Relaxed structures: β-Al0.5In0.5GaO3/β-Al1.5In0.5O3 on β-Al0.5In0.5GaO3(010)

Each layer is strained to the substrate's lattice, and an alloy is one ordered cell. In a superlattice, the layers' middles were held while the interfaces relaxed.

A superlattice of the two layers (Al28Ga14In14O84), relaxed in r2SCAN:
140
Lattice="5.867 0 0 -2.7913 12.1905 0 0 0 21.4217" pbc="T T T"
Ga 4.394 1.04 0.013
O 0.206 1.827 0.024
O 2.732 1.94 0.012
In 2.977 4.127 0.013
In 0.084 8.09 0.013
O 0.287 10.282 0.011
O 2.909 10.409 0.025
Al -1.321 11.166 0.013
Ga 0.048 4.926 1.538
Ga 3.023 7.273 1.54
O 1.577 8.435 1.55
O -1.288 12.128 1.506
O 4.358 0.037 1.558
Al 1.347 1.787 1.556
O 1.499 3.773 1.56
O 4.362 4.016 1.554
O -1.291 8.181 1.56
Al 1.745 10.397 1.555
Ga 4.398 1.037 3.104
O 0.21 1.826 3.098
O 2.734 1.924 3.095
In 2.988 4.101 3.102
O 0.149 5.926 3.096
O 2.919 6.271 3.094
In 0.088 8.096 3.103
O 0.342 10.266 3.107
O 2.875 10.359 3.102
Ga -1.318 11.164 3.089
O 4.37 0.033 4.648
Al 1.339 1.801 4.648
O 1.503 3.769 4.648
O 4.369 3.998 4.648
Ga 0.049 4.917 4.648
Ga 3.026 7.274 4.648
O -1.294 8.192 4.648
O 1.573 8.422 4.648
Al 1.737 10.389 4.648
O -1.294 12.158 4.648
Ga 4.399 1.035 6.198
O 0.205 1.839 6.198
O 2.737 1.928 6.198
In 2.992 4.097 6.198
O 0.15 5.925 6.198
O 2.926 6.266 6.198
In 0.084 8.093 6.198
O 0.339 10.263 6.198
O 2.871 10.351 6.198
Ga -1.323 11.155 6.198
O 4.364 0.036 7.747
Al 1.337 1.801 7.742
O 1.501 3.769 7.746
O 4.371 4.005 7.745
Ga 3.031 7.272 7.744
O 1.578 8.421 7.743
Al 1.733 10.393 7.746
O -1.289 12.158 7.748
Ga 0.051 4.927 7.765
O -1.285 8.18 7.751
Ga 4.396 1.027 9.301
O 0.208 1.82 9.291
O 2.735 1.928 9.303
In 2.991 4.097 9.295
O 2.915 6.265 9.289
In 0.102 8.073 9.289
O 0.345 10.264 9.288
O 2.868 10.372 9.29
Ga -1.317 11.156 9.3
O 0.155 5.885 9.354
Al 1.341 1.785 10.833
O 1.457 3.79 10.829
O 4.4 4.082 10.82
Al 0.059 4.905 10.84
Ga 3.033 7.267 10.841
O -1.287 8.186 10.82
O 1.586 8.431 10.829
Al 1.736 10.408 10.833
O 4.361 0.063 10.877
O -1.283 12.125 10.877
O 0.164 1.79 12.349
O 2.789 1.921 12.347
In 2.992 4.111 12.348
Al 4.398 1.032 12.359
O 0.157 5.844 12.35
O 2.909 6.301 12.412
In 0.1 8.06 12.355
O 0.292 10.272 12.363
O 2.912 10.402 12.351
Al -1.318 11.154 12.36
O 4.357 0.099 13.867
Al 1.338 1.77 13.866
O 1.45 3.78 13.863
O 4.401 4.075 13.871
Al 0.056 4.907 13.866
Al 3.023 7.287 13.883
O -1.317 8.106 13.865
O 1.629 8.408 13.865
Al 1.731 10.423 13.862
O -1.281 12.096 13.867
Al 4.394 1.03 15.379
O 0.169 1.771 15.379
O 2.783 1.918 15.379
In 2.974 4.13 15.379
O 0.168 5.845 15.379
O 2.907 6.346 15.379
In 0.101 8.06 15.379
O 0.293 10.273 15.379
O 2.907 10.42 15.379
Al -1.318 11.16 15.379
O 4.352 0.098 16.889
Al 1.343 1.766 16.889
O 1.446 3.781 16.889
O 4.393 4.089 16.889
Al 0.053 4.909 16.889
Al 3.022 7.281 16.889
O -1.318 8.101 16.889
O 1.63 8.409 16.889
Al 1.732 10.425 16.889
O -1.276 12.092 16.889
Al 4.397 1.036 18.392
O 0.17 1.778 18.404
O 2.785 1.921 18.409
In 2.978 4.133 18.406
O 0.162 5.85 18.395
O 2.907 6.348 18.398
In 0.097 8.065 18.404
O 0.289 10.267 18.396
O 2.912 10.407 18.4
Al -1.318 11.159 18.404
O 4.355 0.064 19.869
Al 1.349 1.774 19.915
O 1.45 3.796 19.912
O 4.399 4.079 19.921
Al 0.052 4.913 19.902
Al 3.019 7.288 19.902
O -1.327 8.118 19.916
O 1.626 8.414 19.923
Al 1.741 10.409 19.919
O -1.287 12.096 19.918
O 0.157 5.895 21.383
O 2.913 6.311 21.383
